Relaxed structures: Al0.625Ga0.375N/AlN on Al0.625Ga0.375N(10−10)

Each layer is strained to the substrate's lattice, and an alloy is one quasirandom cell.

A superlattice of the two layers (Al52Ga12N64), relaxed in r2SCAN:
128
Lattice="10.098 0 0 0 6.264 0 0 0 21.5134" pbc="T T T"
N 0.695 1.566 0.92
Al 3.777 1.566 0.895
N 5.687 1.566 0.905
Ga 8.833 1.566 0.909
N 0.695 4.698 0.92
Al 3.777 4.698 0.895
N 5.687 4.698 0.905
Ga 8.833 4.698 0.909
Al 1.267 0 1.813
N 3.161 0 1.756
Al 6.291 0 1.788
Al 1.267 3.132 1.813
N 3.161 3.132 1.756
Al 6.291 3.132 1.788
N 8.185 0 1.85
N 8.185 3.132 1.85
N 0.658 0 3.609
Ga 3.766 0 3.609
N 5.707 0 3.569
Al 8.854 0 3.608
N 0.658 3.132 3.609
Ga 3.766 3.132 3.609
N 5.707 3.132 3.569
Al 8.854 3.132 3.608
Al 1.243 1.566 4.516
Ga 6.324 1.566 4.515
N 8.28 1.566 4.483
Al 1.243 4.698 4.516
Ga 6.324 4.698 4.515
N 8.28 4.698 4.483
N 3.133 1.566 4.554
N 3.133 4.698 4.554
N 0.7 1.566 6.33
Al 3.769 1.566 6.325
Ga 8.847 1.566 6.341
N 0.7 4.698 6.33
Al 3.769 4.698 6.325
Ga 8.847 4.698 6.341
N 5.675 1.566 6.356
N 5.675 4.698 6.356
Al 1.269 0 7.226
N 3.16 0 7.186
Al 6.291 0 7.22
Al 1.269 3.132 7.226
N 3.16 3.132 7.186
Al 6.291 3.132 7.22
N 8.184 0 7.274
N 8.184 3.132 7.274
N 0.652 0 9.019
Ga 3.761 0 9.037
N 5.707 0 8.999
Al 8.849 0 9.038
N 0.652 3.132 9.019
Ga 3.761 3.132 9.037
N 5.707 3.132 8.999
Al 8.849 3.132 9.038
Al 1.226 1.566 9.929
Ga 6.329 1.566 9.942
N 8.292 1.566 9.935
Al 1.226 4.698 9.929
Ga 6.329 4.698 9.942
N 8.292 4.698 9.935
N 3.119 1.566 9.981
N 3.119 4.698 9.981
N 0.639 1.566 11.734
Al 3.76 1.566 11.748
Al 8.833 1.566 11.738
N 0.639 4.698 11.734
Al 3.76 4.698 11.748
Al 8.833 4.698 11.738
N 5.671 1.566 11.777
N 5.671 4.698 11.777
Al 1.248 0 12.616
N 3.156 0 12.625
Al 6.295 0 12.633
N 8.208 0 12.609
Al 1.248 3.132 12.616
N 3.157 3.132 12.625
Al 6.295 3.132 12.633
N 8.208 3.132 12.609
N 0.634 0 14.407
Al 3.768 0 14.41
N 5.683 0 14.419
Al 8.819 0 14.401
N 0.634 3.132 14.407
Al 3.768 3.132 14.41
N 5.683 3.132 14.419
Al 8.819 3.132 14.401
Al 1.245 1.566 15.288
N 3.158 1.566 15.287
Al 6.294 1.566 15.294
N 8.208 1.566 15.278
Al 1.245 4.698 15.288
N 3.158 4.698 15.287
Al 6.294 4.698 15.294
N 8.208 4.698 15.278
N 0.635 1.566 17.08
Al 3.769 1.566 17.075
N 5.684 1.566 17.082
Al 8.819 1.566 17.066
N 0.635 4.698 17.08
Al 3.769 4.698 17.075
N 5.684 4.698 17.082
Al 8.819 4.698 17.066
N 8.21 0 17.942
N 8.21 3.132 17.942
Al 1.245 0 17.96
N 3.158 0 17.952
Al 6.295 0 17.958
Al 1.245 3.132 17.96
N 3.158 3.132 17.952
Al 6.295 3.132 17.958
Al 3.771 0 19.739
N 5.681 0 19.746
Al 8.822 0 19.728
Al 3.771 3.132 19.739
N 5.681 3.132 19.746
Al 8.822 3.132 19.728
N 0.637 0 19.754
N 0.637 3.132 19.754
Al 1.258 1.566 20.631
N 3.168 1.566 20.616
Al 6.286 1.566 20.623
N 8.194 1.566 20.581
Al 1.258 4.698 20.631
N 3.168 4.698 20.616
Al 6.286 4.698 20.623
N 8.194 4.698 20.581
